Relaxed crystal structures

Bi2TaO5F (Pca21), relaxed in r2SCAN:
{"group": "Pca2_1", "cell": {"a": 5.419, "b": 16.656, "c": 5.422}, "sites": [["Bi", "4a", 0.5014, 0.4241, 1.0155], ["Bi", "4a", 0.4748, 0.077, 0.9761], ["Ta", "4a", 0.0077, 0.2506, 0.0215], ["O", "4a", 0.0737, 0.1408, 0.0369], ["O", "4a", 0.2598, 1.0007, 0.244], ["O", "4a", 0.2513, 0.4964, 0.2698], ["O", "4a", 0.7207, 0.2513, 0.2444], ["O", "4a", 0.2186, 0.2833, 0.3051], ["F", "4a", 0.5479, 0.3797, 0.5209]]}

BiTaO2F4 (I-4m2), relaxed in r2SCAN:
{"group": "I-4m2", "cell": {"a": 3.884, "c": 14.549}, "sites": [["Ta", "2a", 0, 0, 0], ["Bi", "2c", 0, 0.5, 0.25], ["O", "4f", 0, 0.5, 0.0145], ["F", "4e", 0, 0, 0.1396], ["F", "4e", 0, 0, 0.3243]]}

BiTaOF6 (Cmme), relaxed in r2SCAN:
{"group": "Cmme", "cell": {"a": 10.944, "b": 7.516, "c": 6.761}, "sites": [["Ta", "4c", 0, 0, 0], ["Bi", "4b", 0.25, 0, 0.5], ["O", "4g", 0, 0.25, 0.0559], ["F", "16o", 0.1257, -0.0425, 0.1972], ["F", "8n", 0.1372, 0.25, 0.4387]]}

BiTaOF6 (P21/m), relaxed in r2SCAN:
{"group": "P2_1/m", "cell": {"a": 8.81, "b": 3.791, "c": 8.205, "beta": 111.36}, "sites": [["Bi", "2e", 0.1929, 0.25, 0.1596], ["Ta", "2e", 0.3452, 0.25, 0.6968], ["O", "2e", 0.6255, 0.25, 0.2923], ["F", "2e", 0.9211, 0.25, 0.0583], ["F", "2e", 0.8657, 0.25, 0.7255], ["F", "2e", 0.331, 0.25, 0.9249], ["F", "2e", 0.5936, 0.25, 0.7948], ["F", "2e", 0.3585, 0.25, 0.4609], ["F", "2e", 0.1212, 0.25, 0.586]]}

BiTaOF6 (Pnma), relaxed in r2SCAN:
{"group": "Pnma", "cell": {"a": 16.424, "b": 3.789, "c": 8.206}, "sites": [["Bi", "4c", 0.096, 0.25, 0.0852], ["Ta", "4c", 0.1727, 0.25, 0.5619], ["O", "4c", 0.8127, 0.25, 0.4386], ["F", "4c", 0.9601, 0.25, 0.089], ["F", "4c", 0.9341, 0.25, 0.7774], ["F", "4c", 0.166, 0.25, 0.7955], ["F", "4c", 0.2967, 0.25, 0.5552], ["F", "4c", 0.1789, 0.25, 0.3204], ["F", "4c", 0.0609, 0.25, 0.5376]]}

BiTaNF5 (P21/m), relaxed in r2SCAN:
{"group": "P2_1/m", "cell": {"a": 6.813, "b": 3.827, "c": 8.72, "beta": 104.96}, "sites": [["Bi", "2e", 0.2417, 0.25, 0.1885], ["Ta", "2e", 0.3191, 0.25, 0.7137], ["N", "2e", 0.5876, 0.25, 0.2572], ["F", "2e", 0.0377, 0.25, 0.708], ["F", "2e", 0.2148, 0.25, 0.4872], ["F", "2e", 0.3448, 0.25, 0.9448], ["F", "2e", 0.608, 0.25, 0.6619], ["F", "2e", 0.8458, 0.25, 0.9556]]}

BiHfOF5 (P21/m), relaxed in r2SCAN:
{"group": "P2_1/m", "cell": {"a": 6.927, "b": 3.915, "c": 8.347, "beta": 101.55}, "sites": [["Bi", "2e", 0.2039, 0.25, 0.1686], ["Hf", "2e", 0.3132, 0.25, 0.7074], ["O", "2e", 0.6157, 0.25, 0.2824], ["F", "2e", 0.8824, 0.25, -0.002], ["F", "2e", 0.3597, 0.25, 0.9611], ["F", "2e", 0.0289, 0.25, 0.727], ["F", "2e", 0.6272, 0.25, 0.7283], ["F", "2e", 0.2297, 0.25, 0.4643]]}

BiTaO2F4 (Pnma), relaxed in r2SCAN:
{"group": "Pnma", "cell": {"a": 7.436, "b": 3.782, "c": 15.997}, "sites": [["Bi", "4c", 0.2466, 0.25, 1.0073], ["Ta", "4c", 0.2444, 0.25, 0.2726], ["O", "4c", 0.4923, 0.25, 0.2365], ["O", "4c", 0.7437, 0.25, 0.7061], ["F", "4c", 0.2185, 0.25, 0.1448], ["F", "4c", 0.2611, 0.25, 0.3999], ["F", "4c", 0.934, 0.25, 0.9558], ["F", "4c", 0.5745, 0.25, 0.9545]]}

BiTaOF6 (P21), relaxed in r2SCAN:
{"group": "P2_1", "cell": {"a": 6.446, "b": 5.557, "c": 8.097, "beta": 102.02}, "sites": [["Bi", "2a", 0.1688, 0.25, 0.1773], ["Ta", "2a", 0.7009, 0.7747, 0.3027], ["O", "2a", 0.742, 0.7619, 0.5254], ["F", "2a", 0.6551, 0.7821, 0.0389], ["F", "2a", 0.8784, 0.0551, 0.2865], ["F", "2a", 0.9313, 0.5652, 0.2829], ["F", "2a", 0.4642, 1.0043, 0.2649], ["F", "2a", 0.4882, 0.5245, 0.2576], ["F", "2a", 0.0872, -0.0972, 0.0497]]}

BiTaOF6 (P21), relaxed in r2SCAN:
{"group": "P2_1", "cell": {"a": 6.391, "b": 5.683, "c": 8.114, "beta": 101.85}, "sites": [["Bi", "2a", 0.178, 0.25, 0.171], ["Ta", "2a", 0.6907, 0.7725, 0.2627], ["O", "2a", 0.654, 0.7753, 0.0344], ["F", "2a", 0.7321, 0.7633, 0.5127], ["F", "2a", 0.8754, 0.0436, 0.2942], ["F", "2a", 0.9271, 0.5608, 0.2934], ["F", "2a", 0.4556, -0.0056, 0.2727], ["F", "2a", 0.4782, 0.5276, 0.2666], ["F", "2a", 0.0767, 0.9151, 0.0397]]}

BiTaOF6 (P21), relaxed in r2SCAN:
{"group": "P2_1", "cell": {"a": 6.226, "b": 5.583, "c": 8.46, "beta": 101.64}, "sites": [["Bi", "2a", 0.1737, 0.24, 0.182], ["Ta", "2a", 0.6773, 0.7919, 0.2787], ["O", "2a", 0.4439, -0.0114, 0.2639], ["F", "2a", 0.6484, 0.7841, 0.0417], ["F", "2a", 0.7402, 0.7698, 0.5096], ["F", "2a", 0.888, 0.0554, 0.2901], ["F", "2a", 0.9366, 0.582, 0.2821], ["F", "2a", 0.5065, 0.5014, 0.2626], ["F", "2a", 0.0639, 0.9319, 0.0361]]}
